Relaxed structures from a DFT study of Cl substituting for Si at the Σ5 (310)[001] symmetric tilt grain boundary in fluorite NiSi2

They can include metastable forms and reference structures, such as a clean host or a free molecule. Learned potentials proposed many of the starting structures, and made any amorphous part.

A periodic cell (ClNi56Si111), relaxed in r2SCAN with the first 26 atoms held:
168
Lattice="5.3861 8.5162 0 -5.3861 8.5162 0 0 0 24.5604" pbc="T T T"
Ni -2.555 5.174 0.981
Ni 2.831 5.174 0.981
Si -3.897 9 1.099
Si 1.489 9.001 1.099
Si -1.43 9.138 1.162
Si 3.956 9.138 1.162
Ni 0.074 2.162 1.95
Ni 0.074 10.678 1.95
Ni -0.148 6.167 22.592
Ni -0.148 14.683 22.592
Si -3.992 10.443 22.722
Si 1.394 10.443 22.722
Si -1.388 10.543 22.737
Si 3.998 10.544 22.737
Si -1.474 4.523 23.595
Si -1.474 13.039 23.595
Si 1.407 4.787 23.678
Ni -2.56 8.873 23.684
Ni 2.826 8.874 23.684
Si 1.407 13.303 23.678
Ni -4.142 7.049 24.383
Si -1.248 7.027 24.362
Ni 1.244 7.049 24.383
Si 4.138 7.027 24.362
Si 0.133 2.947 24.469
Si 0.133 11.463 24.469
Si -3.957 6.641 2.022
Si 1.431 6.641 2.025
Si -1.299 6.659 2.133
Si 4.088 6.66 2.133
Si -1.297 3.983 2.622
Si 1.465 3.991 2.629
Si -1.297 12.501 2.624
Si 1.467 12.507 2.627
Ni -2.613 8.303 3.012
Ni 2.775 8.305 3.016
Ni 0.079 5.706 3.64
Ni 0.082 14.223 3.639
Si -3.977 9.999 3.682
Si -1.254 10.006 3.705
Si 1.404 9.998 3.682
Si 4.138 10.004 3.708
Ni -2.619 11.707 4.486
Ni 2.767 11.707 4.486
Si -3.982 7.397 4.571
Si -1.257 7.412 4.614
Si 1.397 7.401 4.568
Si 4.139 7.417 4.613
Si -1.282 4.858 5.303
Si 1.423 4.851 5.303
Si -1.28 13.373 5.299
Si 1.426 13.371 5.303
Ni 0.098 0.592 5.422
Ni 0.079 9.107 5.415
Si -1.285 2.285 6.179
Ni -2.635 6.533 6.249
Ni 2.752 6.532 6.234
Si -3.933 10.806 6.188
Si -1.288 10.805 6.185
Si 1.44 10.803 6.177
Ni 0.071 3.992 6.971
Ni 0.071 12.508 6.966
Si -3.973 8.231 7.107
Si -1.27 8.233 7.101
Si 1.401 8.22 7.087
Si 4.118 8.224 7.089
Si -1.275 5.653 7.893
Si 1.393 5.664 7.884
Ni -2.59 9.916 7.905
Ni 2.779 9.894 7.868
Si -1.28 14.164 7.879
Si 1.386 14.178 7.893
Si -1.303 3.126 8.642
Si 1.45 11.633 8.631
Si 1.417 3.1 8.654
Si -1.248 11.634 8.684
Ni 0.035 7.342 8.766
Ni 0.026 15.854 8.767
Ni -2.629 4.784 9.523
Ni 2.762 4.778 9.511
Si -3.975 9.045 9.58
Si 1.426 9.026 9.574
Si 4.024 9.037 9.76
Si -1.303 9.08 9.785
Ni 0.044 2.268 10.21
Ni 0.189 10.824 10.25
Si -1.401 6.535 10.444
Si 3.984 6.517 10.449
Si 1.365 6.431 10.461
Si -4.006 6.453 10.452
Si 1.355 3.908 11.129
Si -1.414 3.712 11.339
Si -1.358 12.2 11.27
Si 1.455 12.482 11.271
Ni -2.826 8.134 11.378
Ni 2.56 8.092 11.41
Si -4.297 9.905 12.036
Ni -1.125 9.905 12.045
Si 1.304 9.981 12.043
Ni 4.094 9.962 12.075
Si -0.152 5.529 12.22
Si -0.107 14.058 12.204
Ni -2.897 11.516 12.822
Ni 2.564 11.842 13.199
Si 3.925 8.029 13.385
Si -1.471 8.056 13.364
Si -3.92 7.949 13.469
Si 1.406 7.897 13.465
Cl 2.453 4.859 13.969
Ni -0.156 6.44 14.225
Si -1.443 10.38 14.245
Ni 0.042 14.909 14.248
Si 3.969 10.405 14.288
Si -4.049 10.372 14.408
Si 1.315 10.387 14.398
Si -1.335 4.53 14.926
Si 1.437 13.068 14.868
Si -1.212 13.258 15.248
Ni -2.729 8.743 15.316
Ni 2.624 8.745 15.287
Ni -0.089 2.719 15.939
Ni -0.09 11.363 15.881
Si -1.392 7.028 15.998
Si 1.253 6.992 16.011
Si -4.067 7.052 16.025
Si 4.014 7.098 15.999
Ni -2.748 5.304 16.796
Si -4.108 9.626 16.91
Si 1.253 9.601 16.88
Si 3.994 9.616 16.875
Si -1.384 9.657 16.861
Ni 2.727 5.431 16.975
Si 1.305 3.692 17.531
Si -1.385 3.643 17.582
Si -1.424 12.17 17.643
Si 1.286 12.161 17.597
Ni -0.093 7.94 17.735
Ni -0.05 16.428 17.737
Si -1.431 6.207 18.485
Si 1.287 6.245 18.526
Ni 2.622 10.477 18.538
Si 1.298 14.706 18.495
Ni -2.735 10.496 18.554
Si -1.392 14.778 18.61
Ni -0.065 4.513 19.273
Ni -0.048 13.004 19.305
Si -4.085 8.791 19.395
Si -1.418 8.787 19.403
Si 1.27 8.78 19.406
Si 3.973 8.781 19.397
Si -1.392 2.84 20.181
Si 1.277 2.856 20.168
Ni -2.79 7.085 20.208
Si -1.389 11.346 20.213
Si 1.282 11.342 20.203
Ni 2.587 7.122 20.268
Ni -0.031 1.142 21.045
Si -1.433 5.362 20.966
Si 1.255 5.365 20.998
Si -1.441 13.882 20.981
Si 1.273 13.873 21.01
Ni -0.04 9.647 21.07
Ni -2.775 12.221 21.841
Ni 2.626 12.214 21.844
Si -1.409 7.945 21.879
Si 3.987 7.967 21.899
Si -4.075 7.91 22.078
Si 1.307 7.916 22.102

A periodic cell (ClNi56Si111), relaxed in r2SCAN with the first 26 atoms held:
168
Lattice="5.3861 8.5162 0 -5.3861 8.5162 0 0 0 24.5604" pbc="T T T"
Ni -2.555 5.174 0.981
Ni 2.831 5.174 0.981
Si -3.897 9 1.099
Si 1.489 9.001 1.099
Si -1.43 9.138 1.162
Si 3.956 9.138 1.162
Ni 0.074 2.162 1.95
Ni 0.074 10.678 1.95
Ni -0.148 6.167 22.592
Ni -0.148 14.683 22.592
Si -3.992 10.443 22.722
Si 1.394 10.443 22.722
Si -1.388 10.543 22.737
Si 3.998 10.544 22.737
Si -1.474 4.523 23.595
Si -1.474 13.039 23.595
Si 1.407 4.787 23.678
Ni -2.56 8.873 23.684
Ni 2.826 8.874 23.684
Si 1.407 13.303 23.678
Ni -4.142 7.049 24.383
Si -1.248 7.027 24.362
Ni 1.244 7.049 24.383
Si 4.138 7.027 24.362
Si 0.133 2.947 24.469
Si 0.133 11.463 24.469
Si -3.95 6.643 2.023
Si 1.437 6.644 2.026
Si -1.291 6.655 2.132
Si 4.093 6.657 2.134
Si -1.291 3.985 2.621
Si 1.472 3.99 2.629
Si -1.291 12.501 2.621
Si 1.473 12.505 2.628
Ni -2.603 8.302 3.012
Ni 2.784 8.305 3.017
Ni 0.088 5.705 3.641
Ni 0.091 14.223 3.638
Si -3.967 10.002 3.678
Si -1.244 10.003 3.707
Si 1.413 10 3.68
Si 4.148 10.002 3.71
Ni -2.606 11.707 4.484
Ni 2.779 11.706 4.488
Si -3.969 7.393 4.571
Si -1.243 7.414 4.613
Si 1.409 7.398 4.569
Si 4.153 7.418 4.611
Si -1.267 4.856 5.306
Si 1.439 4.852 5.301
Si -1.264 13.371 5.3
Si 1.44 13.372 5.302
Ni 0.116 0.591 5.419
Ni 0.094 9.107 5.417
Si -1.266 2.285 6.177
Ni -2.617 6.533 6.249
Ni 2.771 6.532 6.234
Si -3.916 10.805 6.189
Si -1.271 10.807 6.184
Si 1.458 10.802 6.18
Ni 0.091 3.989 6.971
Ni 0.089 12.508 6.967
Si -3.952 8.233 7.103
Si -1.251 8.231 7.104
Si 1.422 8.22 7.086
Si 4.14 8.223 7.088
Si -1.253 5.651 7.89
Si 1.417 5.659 7.882
Ni -2.568 9.917 7.906
Ni 2.804 9.894 7.867
Si -1.256 14.167 7.88
Si 1.409 14.176 7.895
Si -1.276 3.123 8.646
Si 1.476 11.634 8.627
Si 1.442 3.105 8.657
Si -1.223 11.631 8.685
Ni 0.06 7.336 8.763
Ni 0.053 15.858 8.765
Ni -2.601 4.785 9.524
Ni 2.79 4.778 9.513
Si -3.947 9.044 9.579
Si 1.456 9.017 9.571
Si 4.055 9.039 9.76
Si -1.27 9.077 9.787
Ni 0.076 2.272 10.219
Ni 0.22 10.811 10.244
Si -1.369 6.533 10.444
Si 1.399 6.434 10.454
Si -3.976 6.458 10.452
Si 4.02 6.513 10.451
Si 1.399 3.911 11.146
Si -1.389 3.715 11.344
Si -1.308 12.194 11.258
Si 1.483 12.48 11.269
Ni -2.781 8.137 11.377
Ni 2.592 8.088 11.41
Si -4.243 9.923 12.019
Si 1.354 9.995 12.036
Ni -1.061 9.891 12.075
Ni 4.106 9.972 12.073
Si -0.1 5.521 12.204
Si -0.058 14.058 12.214
Ni -2.829 11.518 12.823
Ni 2.572 11.85 13.214
Si -3.927 7.947 13.439
Si 1.407 7.897 13.444
Si 3.939 8.026 13.385
Si -1.472 8.052 13.394
Cl 2.845 4.847 13.984
Ni -0.152 6.371 14.249
Ni 0.031 14.974 14.217
Si -1.425 10.376 14.287
Si 3.963 10.399 14.288
Si -4.033 10.375 14.376
Si 1.295 10.386 14.389
Si -1.578 4.537 14.884
Si 1.183 13.047 14.909
Si 1.099 4.73 15.244
Ni -2.769 8.739 15.314
Ni 2.61 8.739 15.277
Ni -0.047 2.838 15.884
Ni -0.047 11.239 15.947
Si -4.128 7.03 16.011
Si -1.447 7.045 15.997
Si 3.992 7.002 15.982
Si 1.238 7.082 16.027
Ni -2.777 5.307 16.794
Si 3.993 9.618 16.831
Si -4.124 9.633 16.896
Si -1.408 9.644 16.872
Si 1.254 9.603 16.908
Ni 2.527 5.429 16.98
Si -1.436 12.212 17.529
Si -1.424 3.647 17.588
Si 1.293 3.65 17.648
Si 1.252 12.16 17.586
Ni -0.12 7.909 17.735
Ni -0.079 16.459 17.728
Si -1.458 6.19 18.497
Si 3.942 6.25 18.532
Ni 2.651 10.476 18.535
Si 1.271 14.726 18.477
Si 1.232 6.26 18.604
Ni -2.761 10.496 18.553
Ni -0.097 4.486 19.302
Ni -0.078 13.031 19.276
Si -4.11 8.787 19.393
Si -1.439 8.789 19.4
Si 1.271 8.783 19.385
Si 3.975 8.78 19.412
Si -1.403 2.817 20.206
Si 1.269 2.838 20.208
Ni -2.804 7.086 20.205
Si -1.399 11.366 20.172
Si 1.272 11.364 20.175
Ni 2.586 7.125 20.269
Si -1.457 5.363 20.979
Si 1.253 5.362 21.006
Ni -0.041 9.659 21.044
Si -1.441 13.888 20.97
Si 1.25 13.873 20.994
Ni -0.03 1.129 21.07
Ni -2.768 12.223 21.84
Ni 2.606 12.214 21.844
Si -1.412 7.95 21.873
Si 3.981 7.957 21.899
Si -4.077 7.907 22.083
Si 1.302 7.924 22.106

A periodic cell (ClNi56Si111), relaxed in r2SCAN with the first 26 atoms held:
168
Lattice="5.3861 8.5162 0 -5.3861 8.5162 0 0 0 24.5604" pbc="T T T"
Ni -2.555 5.174 0.981
Ni 2.831 5.174 0.981
Si -3.897 9 1.099
Si 1.489 9.001 1.099
Si -1.43 9.138 1.162
Si 3.956 9.138 1.162
Ni 0.074 2.162 1.95
Ni 0.074 10.678 1.95
Ni -0.148 6.167 22.592
Ni -0.148 14.683 22.592
Si -3.992 10.443 22.722
Si 1.394 10.443 22.722
Si -1.388 10.543 22.737
Si 3.998 10.544 22.737
Si -1.474 4.523 23.595
Si -1.474 13.039 23.595
Si 1.407 4.787 23.678
Ni -2.56 8.873 23.684
Ni 2.826 8.874 23.684
Si 1.407 13.303 23.678
Ni -4.142 7.049 24.383
Si -1.248 7.027 24.362
Ni 1.244 7.049 24.383
Si 4.138 7.027 24.362
Si 0.133 2.947 24.469
Si 0.133 11.463 24.469
Si -3.953 6.646 2.025
Si 1.437 6.646 2.027
Si -1.296 6.662 2.136
Si 4.085 6.665 2.134
Si -1.292 3.991 2.625
Si 1.466 3.995 2.631
Si -1.295 12.505 2.626
Si 1.467 12.512 2.629
Ni -2.609 8.311 3.015
Ni 2.779 8.312 3.02
Ni 0.09 5.714 3.644
Ni 0.08 14.229 3.637
Si -3.974 10.012 3.683
Si -1.252 10.02 3.707
Si 1.414 10.014 3.679
Si 4.139 10.018 3.71
Ni -2.618 11.718 4.496
Ni 2.773 11.722 4.491
Si -3.987 7.41 4.567
Si -1.239 7.43 4.608
Si 1.404 7.413 4.577
Si 4.144 7.427 4.618
Si -1.269 4.869 5.308
Si 1.429 4.866 5.316
Si -1.278 13.389 5.304
Si 1.427 13.385 5.303
Ni 0.1 0.615 5.42
Ni 0.095 9.138 5.412
Si -1.278 2.308 6.192
Si 1.455 2.311 6.207
Ni -2.625 6.548 6.228
Si -1.279 10.828 6.2
Si 1.454 10.83 6.193
Ni 2.761 6.551 6.258
Ni 0.077 4.004 6.994
Ni 0.073 12.53 6.975
Si -3.941 8.266 7.087
Si -1.284 8.268 7.07
Si 1.416 8.259 7.09
Si 4.124 8.261 7.094
Si -1.287 5.663 7.885
Si 1.393 5.681 7.894
Ni -2.579 9.949 7.926
Ni 2.796 9.94 7.904
Si -1.261 14.19 7.902
Si 1.412 14.191 7.878
Si -1.257 3.144 8.711
Si 1.442 3.144 8.697
Ni -0.002 7.382 8.715
Si -1.247 11.673 8.713
Si 1.433 11.663 8.665
Ni 0.089 15.899 8.722
Ni -2.631 4.796 9.535
Ni 2.771 4.808 9.56
Si -3.952 9.083 9.599
Si 1.378 9.076 9.559
Si 4.123 9.115 9.735
Si -1.294 9.122 9.809
Ni 0.141 2.334 10.315
Si 1.362 6.494 10.347
Ni 0.156 10.873 10.303
Si -3.987 6.49 10.438
Si -1.407 6.575 10.408
Si 4.06 6.567 10.363
Ni 2.644 8.192 11.21
Si 1.468 3.988 11.327
Si 1.488 12.488 11.318
Si -1.405 3.736 11.375
Ni -2.8 8.163 11.402
Si -1.391 12.216 11.423
Si 1.408 10.025 12.041
Si -4.176 9.976 12.102
Ni 4.133 9.976 12.136
Si -0.165 5.591 12.178
Ni -1.083 9.91 12.154
Si -0.096 14.079 12.177
Cl 2.283 6.842 13.054
Ni -2.814 11.796 13.256
Ni 2.602 11.916 13.267
Si -1.406 7.959 13.39
Si -3.873 7.869 13.452
Si 4.043 8.098 13.489
Ni 0.013 14.853 14.239
Ni -0.166 6.206 14.315
Si -1.408 10.352 14.328
Si 3.945 10.441 14.344
Si -4.075 10.341 14.441
Si 1.306 10.341 14.381
Si 1.29 4.481 14.949
Si -1.45 13.032 14.914
Si 1.323 13.008 14.933
Si -1.478 4.465 14.994
Ni -2.749 8.707 15.318
Ni 2.67 8.797 15.367
Ni -0.068 11.32 15.93
Ni -0.055 2.758 15.98
Si -4.106 6.995 16.021
Si -1.4 7.004 16.006
Si 3.989 7.032 15.955
Si 1.25 7.057 15.975
Ni -2.771 5.283 16.83
Ni 2.638 5.32 16.782
Si -4.121 9.573 16.922
Si -1.384 9.621 16.866
Si 1.252 9.601 16.916
Si 4.012 9.611 16.93
Si -1.416 3.627 17.628
Si 1.302 3.65 17.608
Si 1.267 12.138 17.627
Si -1.418 12.162 17.598
Ni -0.096 7.907 17.737
Ni -0.077 16.388 17.731
Si -1.446 6.198 18.507
Si 1.292 6.21 18.464
Ni -2.745 10.475 18.548
Si -1.446 14.704 18.498
Si 1.282 14.694 18.512
Ni 2.631 10.478 18.578
Ni -0.06 4.501 19.28
Ni -0.085 12.998 19.298
Si -4.105 8.764 19.396
Si -1.416 8.767 19.408
Si 1.268 8.769 19.403
Si 3.971 8.761 19.401
Si -1.388 2.833 20.207
Si 1.278 2.836 20.194
Ni -2.798 7.08 20.219
Ni 2.587 7.081 20.207
Si -1.401 11.333 20.209
Si 1.267 11.346 20.212
Si -1.433 5.36 20.97
Si 1.256 5.357 20.997
Si -1.444 13.877 20.973
Si 1.251 13.868 21.003
Ni -0.034 1.128 21.053
Ni -0.04 9.639 21.069
Ni -2.774 12.217 21.846
Ni 2.618 12.222 21.845
Si -1.415 7.943 21.885
Si 3.972 7.944 21.878
Si -4.075 7.907 22.089
Si 1.31 7.906 22.083

A periodic cell (ClNi56Si111), relaxed in r2SCAN with the first 26 atoms held:
168
Lattice="5.3861 8.5162 0 -5.3861 8.5162 0 0 0 24.5604" pbc="T T T"
Ni -2.555 5.174 0.981
Ni 2.831 5.174 0.981
Si -3.897 9 1.099
Si 1.489 9.001 1.099
Si -1.43 9.138 1.162
Si 3.956 9.138 1.162
Ni 0.074 2.162 1.95
Ni 0.074 10.678 1.95
Ni -0.148 6.167 22.592
Ni -0.148 14.683 22.592
Si -3.992 10.443 22.722
Si 1.394 10.443 22.722
Si -1.388 10.543 22.737
Si 3.998 10.544 22.737
Si -1.474 4.523 23.595
Si -1.474 13.039 23.595
Si 1.407 4.787 23.678
Ni -2.56 8.873 23.684
Ni 2.826 8.874 23.684
Si 1.407 13.303 23.678
Ni -4.142 7.049 24.383
Si -1.248 7.027 24.362
Ni 1.244 7.049 24.383
Si 4.138 7.027 24.362
Si 0.133 2.947 24.469
Si 0.133 11.463 24.469
Si -3.942 6.652 2.028
Si 1.442 6.651 2.026
Si -1.29 6.663 2.138
Si 4.092 6.662 2.138
Si -1.284 3.996 2.63
Si 1.479 3.998 2.634
Si -1.28 12.511 2.627
Si 1.473 12.514 2.631
Ni -2.599 8.319 3.018
Ni 2.783 8.316 3.014
Ni 0.104 5.724 3.648
Ni 0.099 14.236 3.64
Si -3.959 10.028 3.683
Si -1.235 10.024 3.719
Si 1.419 10.02 3.685
Si 4.146 10.02 3.708
Ni -2.586 11.735 4.498
Ni 2.782 11.725 4.487
Si -3.968 7.417 4.579
Si -1.223 7.442 4.613
Si 1.421 7.425 4.582
Si 4.164 7.44 4.608
Si -1.259 4.874 5.301
Si 1.462 4.886 5.315
Si -1.246 13.405 5.324
Si 1.451 13.396 5.314
Ni 0.108 0.624 5.413
Ni 0.11 9.145 5.433
Si -1.27 2.315 6.193
Ni -2.596 6.557 6.244
Si -3.907 10.831 6.191
Si 1.47 10.848 6.204
Si -1.25 10.857 6.218
Ni 2.803 6.582 6.254
Ni 0.101 4.004 6.959
Ni 0.112 12.551 6.993
Si -3.929 8.279 7.08
Si -1.246 8.266 7.094
Si 1.455 8.276 7.096
Si 4.153 8.29 7.114
Si -1.215 5.686 7.876
Si 1.417 5.689 7.864
Ni -2.562 9.952 7.892
Ni 2.8 9.978 7.932
Si -1.226 14.212 7.925
Si 1.439 14.226 7.913
Si 1.462 3.148 8.681
Si -1.232 3.185 8.692
Ni 0.086 7.38 8.742
Si 1.466 11.741 8.709
Si -1.213 11.685 8.759
Ni 0.114 15.937 8.752
Ni 2.738 4.835 9.488
Ni -2.533 4.888 9.552
Si 1.468 9.039 9.592
Si -3.894 9.142 9.613
Si -1.202 9.151 9.702
Si 4.129 9.081 9.759
Ni 0.129 2.346 10.288
Ni 0.259 10.809 10.343
Si 1.44 6.478 10.447
Si 4.048 6.489 10.422
Si -3.81 6.708 10.427
Si -1.304 6.666 10.466
Si 1.505 4.013 11.291
Si 1.578 12.565 11.284
Si -1.333 3.789 11.375
Ni 2.686 8.091 11.367
Ni -2.591 8.378 11.426
Si 1.812 10.156 11.894
Si -4.209 10.035 12.106
Ni 4.139 10.002 12.098
Cl -1.095 11.676 12.115
Si 0.168 14.268 12.055
Si -0.069 5.606 12.201
Ni -0.233 9.566 12.767
Ni 2.669 11.9 13.293
Si -3.949 7.929 13.423
Si 1.302 7.914 13.368
Si 3.846 8.004 13.368
Ni -2.937 11.875 13.402
Si -1.519 7.892 13.501
Ni -0.069 14.853 14.181
Ni -0.082 6.262 14.29
Si 1.236 10.401 14.348
Si 3.947 10.353 14.324
Si -4.109 10.306 14.456
Si -1.525 10.328 14.478
Si 1.293 13.024 14.883
Si -1.45 4.47 14.968
Si 1.252 4.493 15.01
Si -1.499 13.054 14.95
Ni 2.559 8.718 15.249
Ni -2.812 8.666 15.376
Si 3.951 7.016 15.933
Ni -0.094 2.734 15.976
Si -4.18 6.965 15.999
Si -1.415 6.985 16
Si 1.234 7.014 15.988
Ni -0.103 11.342 15.958
Ni -2.786 5.281 16.785
Ni 2.602 5.323 16.808
Si -1.411 9.609 16.904
Si 1.224 9.602 16.869
Si 3.938 9.573 16.86
Si -4.168 9.566 16.951
Si -1.449 3.616 17.614
Si 1.271 3.626 17.609
Si 1.257 12.144 17.623
Si -1.443 12.167 17.63
Ni -0.1 7.89 17.721
Ni -0.138 16.378 17.716
Si -1.465 6.187 18.495
Si 1.269 6.204 18.504
Si 3.91 6.184 18.518
Ni 2.605 10.454 18.541
Si 1.261 14.698 18.488
Ni -2.766 10.472 18.564
Ni -0.087 4.49 19.273
Ni -0.087 13.006 19.3
Si -4.14 8.753 19.386
Si -1.425 8.761 19.409
Si 1.255 8.754 19.395
Si 3.946 8.754 19.399
Si -1.412 2.816 20.189
Si 1.26 2.832 20.204
Ni -2.812 7.077 20.2
Ni 2.571 7.078 20.229
Si -1.407 11.335 20.209
Si 1.262 11.341 20.198
Si 1.241 5.347 20.998
Si -1.446 5.361 20.97
Si -1.448 13.877 20.98
Si 1.245 13.868 21
Ni -0.049 1.123 21.051
Ni -0.043 9.637 21.062
Ni -2.778 12.218 21.845
Ni 2.613 12.216 21.836
Si -1.423 7.939 21.879
Si 3.965 7.942 21.882
Si -4.081 7.907 22.085
Si 1.305 7.909 22.092

A periodic cell (ClNi56Si111), relaxed in r2SCAN with the first 26 atoms held:
168
Lattice="5.3861 8.5162 0 -5.3861 8.5162 0 0 0 24.5604" pbc="T T T"
Ni -2.555 5.174 0.981
Ni 2.831 5.174 0.981
Si -3.897 9 1.099
Si 1.489 9.001 1.099
Si -1.43 9.138 1.162
Si 3.956 9.138 1.162
Ni 0.074 2.162 1.95
Ni 0.074 10.678 1.95
Ni -0.148 6.167 22.592
Ni -0.148 14.683 22.592
Si -3.992 10.443 22.722
Si 1.394 10.443 22.722
Si -1.388 10.543 22.737
Si 3.998 10.544 22.737
Si -1.474 4.523 23.595
Si -1.474 13.039 23.595
Si 1.407 4.787 23.678
Ni -2.56 8.873 23.684
Ni 2.826 8.874 23.684
Si 1.407 13.303 23.678
Ni -4.142 7.049 24.383
Si -1.248 7.027 24.362
Ni 1.244 7.049 24.383
Si 4.138 7.027 24.362
Si 0.133 2.947 24.469
Si 0.133 11.463 24.469
Si -3.945 6.648 2.029
Si 1.443 6.652 2.028
Si -1.293 6.661 2.135
Si 4.094 6.659 2.138
Si -1.286 3.994 2.624
Si 1.479 3.997 2.634
Si -1.278 12.506 2.621
Si 1.476 12.511 2.631
Ni -2.6 8.313 3.015
Ni 2.792 8.314 3.02
Ni 0.095 5.726 3.644
Ni 0.096 14.233 3.646
Si -3.963 10.009 3.693
Si -1.228 10.009 3.708
Si 1.425 10.019 3.682
Si 4.154 10.013 3.725
Ni -2.58 11.713 4.484
Ni 2.787 11.727 4.492
Si -3.97 7.414 4.576
Si -1.229 7.442 4.616
Si 1.424 7.413 4.583
Si 4.159 7.432 4.624
Si -1.256 4.879 5.306
Si 1.471 4.871 5.285
Si -1.25 13.385 5.313
Si 1.452 13.393 5.316
Ni 0.121 9.136 5.426
Ni 0.116 0.605 5.463
Si -1.254 2.322 6.191
Ni -2.61 6.57 6.249
Si -3.89 10.824 6.194
Si -1.254 10.826 6.199
Si 1.485 10.83 6.207
Ni 2.783 6.552 6.258
Ni 0.137 4.016 6.941
Ni 0.112 12.528 6.994
Si -3.95 8.246 7.147
Si 4.149 8.24 7.141
Si -1.244 8.273 7.095
Si 1.453 8.273 7.104
Si -1.185 5.7 7.843
Si 1.414 5.702 7.902
Ni -2.562 9.941 7.935
Ni 2.832 9.943 7.917
Si -1.25 14.171 7.893
Si 1.453 14.202 7.916
Si -1.171 3.135 8.651
Si 1.447 3.141 8.667
Si -1.222 11.683 8.692
Si 1.501 11.684 8.694
Ni 0.068 7.436 8.778
Ni 0.052 15.854 8.858
Ni -2.455 4.79 9.445
Ni 2.754 4.802 9.554
Si -3.946 9.074 9.611
Si 1.416 9.154 9.598
Si -1.28 9.161 9.826
Si 4.088 9.16 9.804
Ni 0.17 2.34 10.315
Si 3.889 6.638 10.344
Si -3.889 6.387 10.449
Si -1.37 6.6 10.405
Ni 0.179 10.972 10.36
Si 1.372 6.504 10.47
Si 1.416 4.002 11.33
Si -1.555 12.095 11.308
Si 1.548 12.66 11.253
Si -1.401 3.756 11.359
Ni -2.823 8.128 11.417
Ni 2.557 8.196 11.388
Si -4.107 10.004 12.077
Ni -1.281 9.985 12.092
Si 1.32 10.072 12.078
Ni 4.07 10.061 12.076
Si -0.158 5.602 12.201
Cl -0.922 14.069 12.251
Ni -2.884 11.81 13.286
Ni 2.522 11.946 13.252
Si -3.993 7.881 13.437
Si 1.419 7.941 13.434
Si -1.501 8.038 13.399
Si 3.891 8.179 13.426
Ni -0.068 6.376 14.239
Si -1.457 10.37 14.327
Si 3.919 10.466 14.309
Ni -0.132 14.89 14.264
Si -4.139 10.332 14.426
Si 1.266 10.42 14.41
Si -1.473 4.543 14.932
Si 1.269 4.524 14.928
Si 1.253 13.062 14.909
Si -1.507 12.991 15.036
Ni -2.808 8.697 15.305
Ni 2.576 8.779 15.306
Ni -0.101 2.804 15.944
Si -4.157 6.989 15.989
Si -1.427 7.014 15.977
Si 1.24 7.035 15.999
Si 3.907 7.029 15.965
Ni -0.113 11.294 15.963
Ni -2.794 5.299 16.78
Ni 2.571 5.318 16.817
Si -4.162 9.598 16.908
Si -1.432 9.597 16.875
Si 1.218 9.608 16.924
Si 3.963 9.63 16.874
Si -1.451 3.64 17.615
Si 1.247 3.638 17.619
Si 1.256 12.147 17.614
Si -1.456 12.163 17.622
Ni -0.113 7.887 17.718
Ni -0.122 16.4 17.69
Si -1.472 6.192 18.494
Si 1.253 6.203 18.51
Si 3.911 6.198 18.502
Ni -2.778 10.475 18.547
Si 1.262 14.718 18.488
Ni 2.613 10.47 18.56
Ni -0.102 4.494 19.287
Ni -0.093 13.014 19.28
Si -4.137 8.758 19.379
Si -1.433 8.771 19.399
Si 1.251 8.762 19.392
Si 3.953 8.763 19.394
Si -1.413 2.822 20.205
Si 1.256 2.837 20.199
Ni -2.813 7.085 20.203
Ni 2.574 7.085 20.214
Si -1.412 11.338 20.2
Si 1.258 11.354 20.202
Si -1.453 5.366 20.976
Si 1.24 5.352 20.996
Si -1.448 13.882 20.974
Si 1.242 13.871 20.994
Ni -0.045 1.123 21.05
Ni -0.047 9.644 21.056
Ni -2.779 12.22 21.84
Ni 2.606 12.222 21.844
Si -1.423 7.942 21.876
Si 3.965 7.943 21.88
Si -4.081 7.91 22.087
Si 1.305 7.911 22.089
